Relaxed structures: P4/nmm BaHCl(001) on F-43m Li2AgSb(100)

5 cells of BaHCl(001) on 4 of Li2AgSb(100), with [2-10] along [01-1]; the film is strained by −4.7% and −4.7% in the plane and +5.7% along its normal. The learned potential PET-MAD placed the film on the substrate, for up to three pairs of terminations. DFT then relaxed up to 6 Å on each side of the interface, with the rest of the substrate held and the rest of the film rigid, and the same atoms of each slab alone.

The interface (28 Ag, 30 Ba, 30 Cl, 30 H, 56 Li and 28 Sb atoms), relaxed in r2SCAN+rVV10:
202
Lattice="0 9.3098 0 -9.3098 0 0 0 0 60.48" pbc="T T F"
Li -2.327 2.336 7.641
Li -6.982 6.991 7.641
Ag -4.658 0.013 8.181
Ag -0.003 4.668 8.181
Sb -9.264 2.131 8.94
Sb -4.701 2.546 8.944
Sb -4.609 6.786 8.94
Sb -0.046 7.2 8.944
Li -7.197 0.167 9.183
Li -6.772 4.491 9.176
Li -2.543 4.822 9.183
Li -2.117 9.146 9.176
Ag -2.326 2.329 10.6
Ag -6.981 6.984 10.6
Li -4.652 0.007 10.75
Li -9.307 4.662 10.75
Ag -6.984 2.331 10.802
Ag -2.329 6.985 10.802
Li -0.001 0.008 10.855
Li -4.656 4.663 10.855
Li -4.611 2.313 12.347
Li -0.036 2.348 12.346
Li -9.266 6.968 12.347
Li -4.691 7.003 12.346
Sb -2.335 0.025 12.373
Sb -2.322 4.635 12.372
Sb -6.99 4.68 12.373
Sb -6.977 9.29 12.372
Ag -4.655 0 13.986
Ag 0 0 13.986
Li -6.982 2.327 13.986
Li -2.327 2.327 13.986
Ag -4.655 4.655 13.986
Ag 0 4.655 13.986
Li -6.982 6.982 13.986
Li -2.327 6.982 13.986
Li -6.982 0 15.632
Li -2.327 0 15.632
Sb -4.655 2.327 15.632
Sb 0 2.327 15.632
Li -6.982 4.655 15.632
Li -2.327 4.655 15.632
Sb -4.655 6.982 15.632
Sb 0 6.982 15.632
Li -4.655 0 17.278
Li 0 0 17.278
Ag -6.982 2.327 17.278
Ag -2.327 2.327 17.278
Li -4.655 4.655 17.278
Li 0 4.655 17.278
Ag -6.982 6.982 17.278
Ag -2.327 6.982 17.278
Sb -6.982 0 18.923
Sb -2.327 0 18.923
Li -4.655 2.327 18.923
Li 0 2.327 18.923
Sb -6.982 4.655 18.923
Sb -2.327 4.655 18.923
Li -4.655 6.982 18.923
Li 0 6.982 18.923
Ag -4.655 0 20.569
Ag 0 0 20.569
Li -6.982 2.327 20.569
Li -2.327 2.327 20.569
Ag -4.655 4.655 20.569
Ag 0 4.655 20.569
Li -6.982 6.982 20.569
Li -2.327 6.982 20.569
Li -6.982 0 22.215
Li -2.327 0 22.215
Sb -4.655 2.327 22.215
Sb 0 2.327 22.215
Li -6.982 4.655 22.215
Li -2.327 4.655 22.215
Sb -4.655 6.982 22.215
Sb 0 6.982 22.215
Li -4.655 0 23.861
Li 0 0 23.861
Ag -6.982 2.327 23.861
Ag -2.327 2.327 23.861
Li -4.655 4.655 23.861
Li 0 4.655 23.861
Ag -6.982 6.982 23.861
Ag -2.327 6.982 23.861
Sb -6.969 0.019 25.485
Sb -2.328 0.025 25.538
Li -4.69 2.096 25.535
Li -9.285 2.552 25.525
Sb -6.997 4.635 25.485
Sb -2.331 4.631 25.539
Li -4.689 6.769 25.528
Li -9.277 7.186 25.524
Li -2.332 6.986 26.996
Ag -9.237 0.35 27.126
Ag -4.734 4.296 27.134
Li -6.983 6.984 27.062
Li -6.996 2.328 27.231
Li -2.331 2.328 27.172
Ag -9.236 4.998 27.194
Ag -4.724 8.958 27.194
Li -2.314 4.755 28.549
Li -2.335 9.222 28.563
Sb -4.468 6.531 28.841
Sb -0.189 7.425 28.836
Sb -4.827 1.887 28.984
Sb -9.179 2.76 28.985
Li -6.226 4.161 29.648
Ag -6.986 6.976 29.604
Li -7.782 0.489 29.661
Ag -2.352 2.339 29.85
Li -9.255 5.196 30.19
Li -4.741 8.763 30.18
Cl -7.907 0.433 32.146
Cl -6.181 4.229 32.136
Cl -0.537 5.919 32.351
Cl -4.24 8.052 32.364
Cl -2.387 2.329 32.581
Ba -3.369 5.147 33.297
Ba -7.045 6.986 33.337
Ba -1.408 8.822 33.303
Ba -5.207 1.467 33.36
Ba -8.881 3.195 33.362
H -3.308 0.451 34.913
H -0.489 1.335 34.92
H -4.291 3.326 34.917
H -1.472 4.211 34.912
H -7.959 5.104 34.911
H -5.193 6.057 34.897
H -2.389 6.984 34.872
H -8.896 7.911 34.9
H -6.131 8.867 34.911
H -7.044 2.331 34.951
Ba -7.972 0.459 36.539
Ba -2.39 2.331 36.457
Ba -6.117 4.202 36.539
Ba -0.533 6.048 36.491
Ba -4.247 7.922 36.489
Cl -5.183 1.399 37.603
Cl -8.907 3.261 37.603
Cl -3.321 5.123 37.603
Cl -7.045 6.985 37.603
Cl -1.459 8.847 37.603
Cl -7.976 0.468 39.782
Cl -2.39 2.33 39.782
Cl -6.114 4.192 39.782
Cl -0.528 6.054 39.782
Cl -4.252 7.916 39.782
Ba -5.182 1.399 40.9
Ba -8.906 3.261 40.9
Ba -3.32 5.123 40.9
Ba -7.044 6.985 40.9
Ba -1.458 8.847 40.9
H -3.32 0.469 42.493
H -0.526 1.401 42.492
H -7.043 2.331 42.493
H -4.25 3.263 42.492
H -1.458 4.193 42.493
H -7.974 5.125 42.492
H -5.181 6.055 42.493
H -2.388 6.987 42.492
H -8.905 7.917 42.493
H -6.112 8.848 42.492
Ba -7.976 0.47 44.084
Ba -2.39 2.332 44.084
Ba -6.114 4.194 44.084
Ba -0.528 6.055 44.084
Ba -4.252 7.917 44.084
Cl -5.183 1.399 45.202
Cl -8.907 3.261 45.202
Cl -3.321 5.123 45.202
Cl -7.045 6.985 45.202
Cl -1.459 8.847 45.202
Cl -7.976 0.468 47.381
Cl -2.39 2.33 47.381
Cl -6.114 4.192 47.381
Cl -0.528 6.054 47.381
Cl -4.252 7.916 47.381
Ba -5.181 1.401 48.496
Ba -8.905 3.263 48.496
Ba -3.319 5.125 48.496
Ba -7.042 6.987 48.496
Ba -1.457 8.848 48.496
H -3.318 0.469 50.09
H -0.526 1.398 50.09
H -7.042 2.331 50.09
H -4.25 3.26 50.09
H -1.456 4.193 50.09
H -7.974 5.122 50.09
H -5.18 6.055 50.09
H -2.388 6.984 50.09
H -8.903 7.917 50.09
H -6.112 8.846 50.09
Ba -7.976 0.471 51.683
Ba -2.39 2.333 51.683
Ba -6.114 4.195 51.683
Ba -0.528 6.057 51.683
Ba -4.252 7.919 51.683
Cl -5.183 1.401 52.867
Cl -8.907 3.263 52.867
Cl -3.322 5.125 52.867
Cl -7.045 6.987 52.867
Cl -1.46 8.849 52.867

The strained slab of P4/nmm BaHCl(001) alone (30 Ba, 30 Cl and 30 H atoms), relaxed in r2SCAN+rVV10:
90
Lattice="0 9.3098 0 -9.3098 0 0 0 0 34.56" pbc="T T F"
Cl -7.982 0.468 6.942
Cl -2.396 2.329 6.942
Cl -6.12 4.191 6.942
Cl -0.534 6.054 6.942
Cl -4.258 7.915 6.942
Ba -5.189 1.398 8.09
Ba -8.913 3.261 8.09
Ba -3.327 5.123 8.09
Ba -7.051 6.984 8.091
Ba -1.465 8.846 8.089
H -3.328 0.466 9.686
H -0.534 1.397 9.686
H -7.052 2.329 9.687
H -4.258 3.259 9.686
H -1.466 4.191 9.686
H -7.982 5.121 9.687
H -5.19 6.052 9.687
H -2.396 6.983 9.686
H -8.914 7.915 9.687
H -6.12 8.845 9.687
Ba -7.982 0.466 11.278
Ba -2.396 2.328 11.277
Ba -6.12 4.19 11.279
Ba -0.534 6.052 11.278
Ba -4.258 7.914 11.278
Cl -5.188 1.397 12.393
Cl -8.912 3.259 12.393
Cl -3.326 5.121 12.393
Cl -7.05 6.983 12.393
Cl -1.464 8.845 12.393
Cl -7.981 0.465 14.573
Cl -2.395 2.327 14.573
Cl -6.119 4.189 14.573
Cl -0.533 6.051 14.573
Cl -4.257 7.913 14.573
Ba -5.187 1.397 15.691
Ba -8.911 3.259 15.691
Ba -3.325 5.121 15.691
Ba -7.049 6.982 15.691
Ba -1.463 8.845 15.691
H -3.325 0.467 17.284
H -0.532 1.398 17.282
H -7.049 2.329 17.284
H -4.256 3.26 17.282
H -1.463 4.191 17.284
H -7.98 5.122 17.282
H -5.187 6.053 17.284
H -2.394 6.984 17.282
H -8.911 7.915 17.284
H -6.118 8.846 17.282
Ba -7.981 0.467 18.875
Ba -2.395 2.329 18.875
Ba -6.119 4.191 18.875
Ba -0.533 6.053 18.875
Ba -4.257 7.915 18.875
Cl -5.188 1.397 19.992
Cl -8.912 3.259 19.992
Cl -3.326 5.121 19.992
Cl -7.05 6.983 19.992
Cl -1.464 8.845 19.992
Cl -7.981 0.465 22.172
Cl -2.395 2.327 22.172
Cl -6.119 4.189 22.172
Cl -0.533 6.051 22.172
Cl -4.257 7.913 22.172
Ba -5.186 1.398 23.287
Ba -8.91 3.26 23.287
Ba -3.324 5.122 23.287
Ba -7.048 6.984 23.287
Ba -1.462 8.846 23.287
H -3.323 0.467 24.881
H -0.532 1.396 24.881
H -7.047 2.329 24.881
H -4.255 3.257 24.881
H -1.461 4.191 24.881
H -7.979 5.12 24.881
H -5.185 6.052 24.881
H -2.393 6.981 24.881
H -8.909 7.914 24.881
H -6.117 8.843 24.881
Ba -7.982 0.468 26.473
Ba -2.396 2.33 26.473
Ba -6.12 4.192 26.473
Ba -0.534 6.054 26.473
Ba -4.258 7.916 26.473
Cl -5.189 1.399 27.658
Cl -8.913 3.261 27.658
Cl -3.327 5.123 27.658
Cl -7.051 6.984 27.658
Cl -1.465 8.847 27.658
